Relaxed surfaces of In2O3 (Pbca)

Miller indices refer to the conventional cell with roughly a = 15.9 Å, b = 5.5 Å, c = 5.7 Å. A slab's termination, or an adsorbate's site, needn't be the most stable one. Unless it was free, the lattice is the bulk crystal's, which may come from another functional.

A (111) slab (48 In and 72 O atoms), relaxed in r2SCAN+rVV10:
120
Lattice="7.9081 0 0 3.8286 16.3834 0 0 0 26.1116" pbc="T T F"
O 6.102 2.545 7.155
O 4.884 5.266 7.501
In 6.816 4.342 7.615
O 3.288 13.199 7.667
In 3.168 4.244 7.805
O 7.831 6.167 7.841
O 1.243 3.614 8.117
In 9.211 14.048 8.239
O 9.77 15.987 8.269
O 3.087 0.919 8.431
In 4.93 14.085 8.415
O 8.839 12.005 8.489
In 5.124 1.556 8.663
In 7.267 7.979 8.749
O 9.157 8.902 8.681
In 3.155 8.109 8.808
O 7.025 14.135 8.794
In 1.229 1.685 9.03
O 2.791 6.031 9.025
O 4.057 10.011 8.966
O 5.27 7.6 9.35
In 2.961 11.738 9.272
O 4.735 15.867 9.386
O 4.11 3.4 9.521
In 7.08 11.93 9.56
In 8.78 5.482 9.716
O 6.787 4.592 9.824
In 4.911 5.546 9.765
O 7.204 1.73 9.885
O 5.02 12.555 9.911
O 6.966 9.858 9.992
O 10.123 13.875 10.224
In 6.85 15.929 10.154
In 10.681 15.952 10.258
O 8.062 7.262 10.649
O 4.861 0.312 10.74
In 5.032 9.378 10.82
In 9.002 9.32 10.859
O 2.124 1.44 11.036
O 3.027 8.371 10.959
O 10.098 11.13 11.228
O 1.297 4.144 11.283
In 7.156 3.205 11.41
In 3.253 3.19 11.45
O 7.36 12.389 11.588
O 4.114 5.3 11.692
In 5.282 13.11 12.004
In 9.307 13.103 11.992
O 6.056 15.087 11.997
O 5.259 2.712 12.26
O 5.108 10.892 12.343
O 11.07 16.234 12.322
O 5.413 8.007 12.471
In 3.36 7.085 12.56
In 7.306 7.104 12.611
In 1.279 0.614 12.791
In 5.239 0.656 12.826
O 6.967 5.01 12.8
O 8.176 9.186 12.83
O 3.393 13.181 12.915
O 8.846 14.819 13.197
O 8.143 2.431 13.281
O 9.351 6.606 13.311
In 3.172 10.961 13.285
In 7.131 11.002 13.321
In 1.104 4.513 13.5
O 2.997 3.61 13.64
In 5.05 4.532 13.551
O 3.302 0.725 13.769
O 9.077 11.766 13.79
O 3.152 8.905 13.852
O 6.183 12.914 14.114
In 6.957 14.89 14.107
In 10.839 14.897 14.119
O 4.296 6.317 14.42
O 4.879 15.611 14.524
In 5.157 8.427 14.662
In 9.162 8.412 14.702
O 7.114 7.472 14.829
O 6.22 0.486 14.884
O 6.286 10.177 15.076
O 5.384 3.246 15.153
In 3.378 2.239 15.292
In 7.316 2.296 15.253
O 3.549 11.305 15.372
O 8.256 4.355 15.463
In 9.466 12.048 15.853
O 10.024 14.125 15.888
In 5.389 12.071 15.958
O 1.444 1.759 16.12
O 9.115 9.887 16.227
O 7.219 15.445 16.2
In 3.499 6.07 16.347
O 9.531 7.024 16.288
In 7.538 6.134 16.395
O 4.301 8.216 16.591
In 5.159 16.07 16.551
O 7.504 12.133 16.726
O 3.14 4.016 16.762
In 9.278 16.262 16.84
O 4.353 1.606 17.146
O 5.619 5.586 17.087
In 7.181 9.932 17.081
In 5.255 3.507 17.304
O 5.213 13.865 17.317
O 7.161 2.715 17.43
In 1.143 3.638 17.362
In 3.287 10.061 17.448
O 11.308 15.995 17.623
O 5.323 10.698 17.681
In 7.309 13.915 17.697
O 10.377 12.013 17.843
In 10.936 13.952 17.873
O 7.167 8.003 17.995
O 8.488 5.45 18.271
In 5.243 7.373 18.307
O 8.95 14.801 18.445
In 9.502 7.275 18.497
O 3.526 6.351 18.611
O 2.309 9.072 18.957

A (410) slab (64 In and 96 O atoms), relaxed in r2SCAN+rVV10:
160
Lattice="5.68 0 0 0 27.1519 0 0 0 26.8954" pbc="T T F"
O 1.447 6.634 6.611
O 1.393 20.21 6.611
O 2.985 0.427 7.603
O 0.204 3.263 7.584
O 5.535 14.003 7.603
O 2.636 16.839 7.584
In 1.776 8.254 7.788
O 2.559 13.42 7.764
In 1.064 21.83 7.788
O 0.281 26.996 7.764
In 1.363 1.617 7.884
In 1.207 5.135 7.943
In 1.477 15.193 7.884
In 1.633 18.711 7.943
In 1.011 12.085 7.954
In 1.829 25.661 7.954
O 4.783 11.326 8.101
O 3.737 24.901 8.101
O 3.763 8.091 8.448
O 4.757 21.667 8.448
O 1.898 10.22 8.501
O 0.942 23.796 8.501
O 3.042 4.898 9.054
In 4.188 13.195 9.055
O 5.478 18.474 9.054
In 4.332 26.771 9.055
O 0.808 7.141 9.257
O 2.032 20.717 9.257
In 4.356 3.17 9.39
In 3.984 9.953 9.416
In 4.164 16.746 9.39
In 4.536 23.529 9.416
In 4.437 6.469 9.487
In 4.083 20.044 9.487
O 2.274 2.351 9.72
O 0.566 15.927 9.72
O 0.076 4.709 9.778
O 2.764 18.285 9.778
O 0.648 12.71 10.07
O 2.192 26.286 10.07
O 5.112 1.354 10.186
O 3.408 14.93 10.186
O 3.438 11.8 10.635
O 5.082 25.375 10.635
O 5.485 9.537 10.891
O 3.035 23.113 10.891
In 1.749 4.147 10.954
In 1.423 10.942 10.964
In 1.091 17.723 10.954
In 1.417 24.518 10.964
In 1.441 0.865 11.057
O 2.645 9.149 11.129
In 1.399 14.441 11.057
O 0.195 22.725 11.129
In 1.11 7.709 11.246
In 1.73 21.285 11.246
O 4.7 6.925 11.498
O 3.82 20.501 11.498
O 3.786 3.727 11.629
O 4.734 17.303 11.629
O 1.929 5.943 12.078
O 0.911 19.519 12.078
O 0.929 2.752 12.318
O 1.91 16.328 12.318
O 3.037 0.548 12.442
O 5.483 14.124 12.442
In 4.575 1.969 12.491
In 3.945 15.545 12.491
In 4.227 8.797 12.553
In 4.275 12.272 12.559
In 4.293 22.373 12.553
In 4.245 25.848 12.559
O 0.16 0.136 12.699
O 2.68 13.712 12.699
In 3.956 5.489 12.834
In 4.564 19.065 12.834
O 0.625 11.443 12.884
O 2.215 25.019 12.884
O 0.636 8.3 13.34
O 2.204 21.876 13.34
O 3.476 10.516 13.555
O 5.044 24.092 13.555
O 3.465 7.372 14.011
O 5.055 20.948 14.011
In 1.116 13.327 14.061
In 1.724 26.902 14.061
O 5.52 5.104 14.196
O 3 18.68 14.196
In 1.435 6.543 14.337
In 1.387 10.019 14.343
In 1.405 20.119 14.337
In 1.453 23.595 14.343
In 1.105 3.271 14.405
In 1.735 16.847 14.405
O 2.643 4.692 14.453
O 0.197 18.268 14.453
O 4.75 2.488 14.577
O 3.769 16.064 14.577
O 4.769 12.873 14.817
O 3.751 26.449 14.817
O 1.894 1.513 15.267
O 0.946 15.089 15.267
O 1.86 11.891 15.397
O 0.98 25.467 15.397
In 3.95 11.107 15.649
In 4.57 24.683 15.649
In 4.239 4.374 15.838
O 5.485 9.667 15.767
In 4.281 17.95 15.838
O 3.035 23.243 15.767
In 3.931 1.093 15.941
In 4.263 7.874 15.931
In 4.589 14.669 15.941
In 4.257 21.45 15.931
O 2.645 9.279 16.004
O 0.195 22.855 16.004
O 0.598 7.016 16.261
O 2.242 20.592 16.261
O 0.568 3.886 16.709
O 2.272 17.462 16.709
O 3.488 6.106 16.826
O 5.032 19.682 16.826
O 5.604 0.531 17.117
O 2.916 14.107 17.117
O 3.406 2.888 17.176
O 5.114 16.464 17.176
In 1.597 12.347 17.409
In 1.243 25.923 17.409
In 1.324 2.07 17.506
In 1.144 8.863 17.479
In 1.516 15.646 17.506
In 1.696 22.439 17.479
O 3.648 11.675 17.638
O 4.872 25.251 17.638
O 2.638 0.342 17.841
In 1.348 5.62 17.841
O 0.202 13.918 17.841
In 1.492 19.196 17.841
O 4.738 8.596 18.394
O 0.923 10.725 18.447
O 3.782 22.172 18.394
O 1.917 24.301 18.447
O 1.943 7.49 18.794
O 0.897 21.066 18.794
In 3.851 6.731 18.942
In 4.669 20.307 18.942
In 4.473 0.105 18.952
In 4.317 3.623 19.012
In 4.047 13.681 18.952
In 4.203 17.199 19.012
O 5.399 5.396 19.131
In 4.616 10.562 19.107
O 3.121 18.972 19.131
In 3.904 24.137 19.107
O 5.476 1.977 19.312
O 2.695 4.813 19.292
O 3.044 15.553 19.312
O 0.145 18.388 19.292
O 4.287 12.182 20.285
O 4.233 25.758 20.285

A (311) slab (64 In and 96 O atoms), relaxed in r2SCAN+rVV10:
160
Lattice="7.9081 0 0 3.5775 19.8335 0 0 0 28.0141" pbc="T T F"
O 7.368 8.154 7.195
O 0.997 5.129 7.444
O 4.972 6.569 7.598
O 3.902 19.15 7.822
In 5.321 8.605 8.024
O 3.4 3.891 8.107
In 9.042 8.823 8.127
O 7.112 2.561 8.223
In 7.265 6.268 8.233
In 3.033 6.009 8.266
O 3.199 8.729 8.469
In 1.235 3.428 8.555
In 5.307 3.444 8.712
O 6.838 18.359 8.72
O 5.898 10.437 8.766
O 5.986 13.649 8.834
O 10.5 16.715 8.899
In 7.497 0.693 9.112
In 4.68 17.804 9.081
O 9.125 7 9.194
In 8.796 17.757 9.264
In 3.421 0.512 9.374
O 3.056 11.68 9.433
O 1.649 1.563 9.459
O 9.093 19.809 9.622
O 6.421 4.919 9.687
O 6.284 7.799 9.809
O 8.799 10.026 9.771
In 5.077 12.116 9.829
In 3.105 15.077 10.043
In 6.904 14.913 10.058
O 5.062 16.074 10.187
O 4.381 2.375 10.315
In 9.131 12.127 10.323
O 9.049 14.237 10.309
O 3.537 5.846 10.366
In 3.021 9.719 10.457
O 1.304 4.219 10.579
In 6.837 9.714 10.578
O 4.033 19.104 10.728
O 7.924 16.718 10.893
In 5.44 6.406 11.095
O 7.158 11.892 11.086
O 7.27 1.833 11.167
In 1.507 6.445 11.17
O 4.843 10.234 11.328
O 4.071 13.635 11.331
In 3.3 3.923 11.433
O 3.274 0.114 11.463
In 7.3 3.954 11.505
In 1.327 1.042 11.745
In 5.359 1.024 11.737
O 2.28 8.286 11.91
O 7.492 6.12 12.012
O 10.758 16.132 11.966
O 2.141 11.166 12.057
O 5.241 4.452 12.197
O 6.801 14.567 12.187
In 8.857 15.359 12.416
In 7.184 18.111 12.412
In 4.888 15.393 12.457
In 11.174 18.17 12.461
O 7.248 9.207 12.6
O 9.235 18.958 12.665
O 2.455 2.514 12.82
O 2.427 5.457 12.913
O 5.04 7.525 12.886
O 5.281 17.397 12.976
In 3.261 12.628 13.088
In 7.155 12.618 13.07
In 9.2 9.714 13.339
In 5.235 9.742 13.372
O 9.204 13.53 13.361
O 0.528 0.125 13.521
O 7.597 3.512 13.583
O 5.341 1.853 13.701
In 7.055 7.27 13.74
O 5.239 11.871 13.67
In 3.138 7.277 13.759
O 8.121 16.723 13.854
O 4.117 14.427 14.16
In 1.606 4.047 14.274
In 5.524 4.04 14.255
O 3.32 9.464 14.313
O 7 19.279 14.344
O 8.972 7.805 14.431
O 8.134 11.192 14.493
In 3.426 1.575 14.642
In 7.37 1.603 14.675
O 10.943 17.621 14.653
In 5.084 18.533 14.944
In 8.978 18.522 14.926
O 6.958 13.753 15.038
O 3.621 3.792 15.128
O 6.235 5.86 15.101
O 6.206 8.803 15.194
O 3.004 12.192 15.349
O 1.414 2.11 15.414
In 5.055 13.039 15.602
In 8.973 12.98 15.553
In 3.382 15.791 15.599
In 7.35 15.757 15.557
O 3.42 6.865 15.817
O 5.437 16.583 15.827
O 6.52 0.151 15.957
O 1.169 5.197 16.002
O 9.389 15.019 16.048
O 6.381 3.031 16.104
In 3.302 10.293 16.278
In 7.334 10.275 16.269
In 1.362 7.363 16.509
In 5.361 7.394 16.582
O 5.387 11.203 16.551
O 3.818 1.082 16.686
O 8.168 17.515 16.683
In 7.155 4.872 16.844
O 9.3 9.484 16.847
In 3.221 4.911 16.919
O 5.081 19.258 16.928
O 4.315 14.432 17.121
O 8.206 12.047 17.286
In 1.825 1.603 17.436
O 7.357 7.098 17.435
In 5.64 1.597 17.557
O 5.124 5.47 17.648
O 4.28 8.942 17.699
O 3.19 16.914 17.705
In 11.016 19.024 17.691
O 7.177 15.076 17.827
In 9.133 16.074 17.971
In 5.335 16.237 17.956
O 7.771 1.29 18.243
O 2.377 3.518 18.205
In 7.161 19.035 18.185
O 2.24 6.398 18.327
O 3.146 11.341 18.392
O 7.013 9.754 18.555
In 5.241 10.805 18.64
O 9.182 19.471 18.582
In 3.443 13.393 18.75
O 7.445 4.316 18.82
In 9.072 10.624 18.902
In 7.559 13.346 18.933
O 9.647 14.436 19.116
O 2.763 0.88 19.248
O 6.252 17.501 19.18
In 3.355 7.873 19.302
O 5.401 12.791 19.294
O 5.463 2.588 19.545
In 7.426 7.889 19.46
In 5.628 5.308 19.748
In 1.397 5.049 19.781
O 9.458 8.756 19.792
In 7.527 2.494 19.887
O 5.262 7.426 19.908
In 3.341 2.712 19.99
O 8.337 12.001 20.192
O 3.689 4.748 20.416
O 7.665 6.188 20.57
O 1.293 3.162 20.819

A (010) slab (32 In and 48 O atoms), relaxed in r2SCAN+rVV10:
80
Lattice="5.68 0 0 0 15.8996 0 0 0 24.8578" pbc="T T F"
O 3.028 1.557 7.283
O 5.492 9.507 7.283
O 2.014 7.086 7.499
O 0.826 15.036 7.499
O 3.541 4.771 7.672
O 4.979 12.72 7.672
In 1.355 1.02 8.26
In 4.204 2.887 8.293
In 1.558 5.138 8.338
In 3.933 6.861 8.347
In 1.485 8.97 8.26
In 4.316 10.837 8.293
In 1.282 13.088 8.338
In 4.587 14.811 8.347
O 0.694 3.227 8.797
O 2.146 11.177 8.797
O 4.988 0.879 9.14
O 3.532 8.829 9.14
O 5.57 6.053 9.374
O 2.95 14.003 9.374
O 2.712 6.01 10.031
O 0.128 13.959 10.031
O 2.013 0.883 10.281
O 3.53 3.23 10.32
O 0.827 8.833 10.281
O 4.99 11.18 10.32
In 1.461 2.896 10.998
In 1.379 10.846 10.998
In 4.056 1.152 11.054
In 4.302 5.07 11.067
In 1.136 6.883 11.068
In 4.464 9.102 11.054
In 4.218 13.02 11.067
In 1.704 14.833 11.068
O 0.688 4.747 11.763
O 4.767 7.134 11.847
O 2.152 12.697 11.763
O 3.753 15.084 11.847
O 5.593 2.016 12.168
O 2.927 9.966 12.168
O 2.753 2.016 12.689
O 0.087 9.966 12.689
O 1.927 7.134 13.011
O 0.913 15.084 13.011
O 3.528 4.747 13.095
O 4.992 12.697 13.095
In 1.216 1.152 13.803
In 1.462 5.07 13.791
In 3.976 6.883 13.79
In 1.624 9.102 13.803
In 1.378 13.02 13.791
In 4.544 14.833 13.79
In 4.301 2.896 13.86
In 4.219 10.846 13.86
O 0.69 3.23 14.538
O 2.15 11.18 14.538
O 4.853 0.883 14.576
O 3.667 8.833 14.576
O 5.552 6.01 14.826
O 2.968 13.959 14.826
O 2.73 6.053 15.484
O 0.11 14.003 15.484
O 2.148 0.879 15.718
O 0.692 8.829 15.718
O 3.534 3.227 16.06
O 4.986 11.177 16.06
In 4.398 5.138 16.52
In 1.093 6.861 16.511
In 4.122 13.088 16.52
In 1.747 14.811 16.511
In 4.195 1.02 16.598
In 1.364 2.887 16.565
In 4.325 8.97 16.598
In 1.476 10.837 16.565
O 0.701 4.771 17.186
O 2.139 12.72 17.186
O 4.854 7.086 17.359
O 3.666 15.036 17.359
O 0.188 1.557 17.574
O 2.652 9.507 17.574

A (001) slab (32 In and 48 O atoms), relaxed in r2SCAN+rVV10:
80
Lattice="5.5024 0 0 0 15.8996 0 0 0 25.4356" pbc="T T F"
O 3.505 2.913 7.462
O 0.754 5.037 7.462
O 2.09 11.051 7.804
O 4.841 12.798 7.804
O 0.726 0.824 7.892
O 3.478 7.125 7.892
In 5.338 3.123 8.378
In 2.587 4.826 8.378
In 2.705 8.943 8.364
In 5.456 14.906 8.364
In 2.633 1.347 8.634
In 5.385 6.603 8.634
In 0.147 10.995 8.566
In 2.898 12.855 8.566
O 0.681 8.729 8.756
O 3.433 15.121 8.756
O 1.653 3.16 9.46
O 4.404 4.79 9.46
O 3.983 10.026 9.615
O 1.232 13.823 9.615
O 4.28 1.964 10.031
O 1.529 5.986 10.031
O 0.85 11.142 10.582
O 3.602 12.708 10.582
O 1.903 0.799 10.805
O 4.654 7.151 10.805
In 0.045 9.016 10.962
In 2.797 14.833 10.962
In 2.727 2.879 11.308
In 5.478 5.071 11.308
In 2.853 10.84 11.339
In 0.102 13.009 11.339
In 5.48 1.168 11.555
In 2.728 6.782 11.555
O 2.01 8.785 11.695
O 4.762 15.065 11.695
O 0.721 3.216 12.124
O 3.472 4.733 12.124
O 4.426 9.896 12.523
O 1.674 13.954 12.523
O 3.828 1.946 12.913
O 1.077 6.004 12.913
O 2.03 11.166 13.311
O 4.782 12.683 13.311
O 0.741 0.835 13.741
O 3.492 7.115 13.741
In 2.774 9.118 13.881
In 0.023 14.732 13.881
In 5.401 2.891 14.096
In 2.649 5.059 14.096
In 0.024 10.829 14.127
In 2.775 13.021 14.127
In 2.706 1.066 14.473
In 5.457 6.883 14.473
O 0.849 8.749 14.63
O 3.6 15.101 14.63
O 1.901 3.192 14.854
O 4.652 4.758 14.854
O 3.974 9.914 15.404
O 1.223 13.935 15.404
O 4.271 2.077 15.821
O 1.52 5.873 15.821
O 1.099 11.11 15.976
O 3.85 12.74 15.976
O 2.07 0.779 16.679
O 4.821 7.171 16.679
In 0.118 9.297 16.802
In 2.869 14.552 16.802
In 2.604 3.045 16.87
In 5.356 4.905 16.87
In 0.046 0.993 17.071
In 2.797 6.956 17.071
In 2.916 11.073 17.057
In 0.164 12.776 17.057
O 2.025 8.774 17.544
O 4.776 15.075 17.544
O 0.661 3.101 17.632
O 3.412 4.848 17.632
O 4.748 10.863 17.973
O 1.997 12.987 17.973
